Relaxed structures: Fm-3m Pt(100) on Pnnm NiSb2(101)

5 cells of Pt(100) on 1 of NiSb2(101), with [031] along [010]; the film is strained by +3.6% and +1.2% in the plane and −4.0% along its normal. The learned potential PET-MAD placed the film on the substrate, for up to three pairs of terminations. DFT then relaxed up to 6 Å on each side of the interface, with the rest of the substrate held and the rest of the film rigid, and the same atoms of each slab alone.

The interface (Ni8Pt30Sb16), relaxed in r2SCAN+rVV10:
54
Lattice="6.2945 0 0 0 6.4464 0 0 0 35.84" pbc="T T F"
Sb 0.939 2.286 7.115
Sb 2.21 5.511 7.123
Ni 0.052 0.081 7.908
Ni 3.094 3.307 7.912
Sb 4.01 0.977 8.293
Sb 5.434 4.197 8.294
Sb 0.903 0.366 10.187
Sb 2.241 3.59 10.189
Ni 3.165 1.292 10.777
Ni 6.274 4.512 10.777
Sb 5.406 2.211 11.469
Sb 4.033 5.435 11.468
Sb 2.291 1.462 13.243
Sb 0.892 4.629 13.226
Ni 6.28 2.341 13.814
Ni 3.166 5.572 13.841
Sb 5.415 0.082 14.405
Sb 4.067 3.302 14.571
Sb 2.232 5.739 16.239
Ni 0.014 0.366 16.667
Ni 3.335 3.588 16.952
Sb 1.118 2.558 17.056
Sb 4.05 1.183 17.522
Sb 5.427 4.681 17.592
Pt 3.216 5.405 19.089
Pt 5.887 0.252 19.297
Pt 2.038 1.49 19.338
Pt 4.533 2.872 19.446
Pt 0.866 4.031 19.381
Pt 3.927 0.841 21.268
Pt 0.164 2.12 21.303
Pt 2.67 3.497 21.316
Pt 5.19 4.771 21.292
Pt 1.437 6.017 21.268
Pt 5.833 0.228 23.184
Pt 2.058 1.519 23.176
Pt 4.568 2.802 23.172
Pt 0.782 4.096 23.181
Pt 3.313 5.395 23.191
Pt 3.942 0.877 25.042
Pt 0.165 2.166 25.042
Pt 2.683 3.455 25.042
Pt 5.201 4.745 25.042
Pt 1.424 6.034 25.042
Pt 5.832 0.232 26.927
Pt 2.055 1.521 26.927
Pt 4.573 2.81 26.927
Pt 0.796 4.099 26.927
Pt 3.314 5.389 26.927
Pt 3.943 0.877 28.764
Pt 0.167 2.167 28.764
Pt 2.684 3.456 28.764
Pt 5.202 4.745 28.764
Pt 1.425 6.035 28.764

The strained slab of Fm-3m Pt(100) alone (Pt30), relaxed in r2SCAN+rVV10:
30
Lattice="6.2945 0 0 0 6.4464 0 0 0 22.4" pbc="T T F"
Pt 5.797 0.241 6.562
Pt 2.02 1.531 6.562
Pt 4.538 2.821 6.562
Pt 0.761 4.109 6.563
Pt 3.28 5.398 6.562
Pt 3.908 0.885 8.396
Pt 0.132 2.175 8.396
Pt 2.65 3.464 8.396
Pt 5.168 4.754 8.396
Pt 1.391 6.043 8.396
Pt 5.796 0.24 10.265
Pt 2.019 1.529 10.265
Pt 4.537 2.819 10.266
Pt 0.761 4.108 10.266
Pt 3.279 5.397 10.266
Pt 3.908 0.885 12.142
Pt 0.131 2.174 12.142
Pt 2.649 3.463 12.142
Pt 5.167 4.753 12.142
Pt 1.39 6.042 12.142
Pt 5.798 0.239 14.027
Pt 2.021 1.529 14.027
Pt 4.539 2.818 14.027
Pt 0.762 4.107 14.027
Pt 3.28 5.396 14.027
Pt 3.909 0.885 15.864
Pt 0.132 2.174 15.864
Pt 2.65 3.464 15.864
Pt 5.168 4.753 15.864
Pt 1.391 6.042 15.864
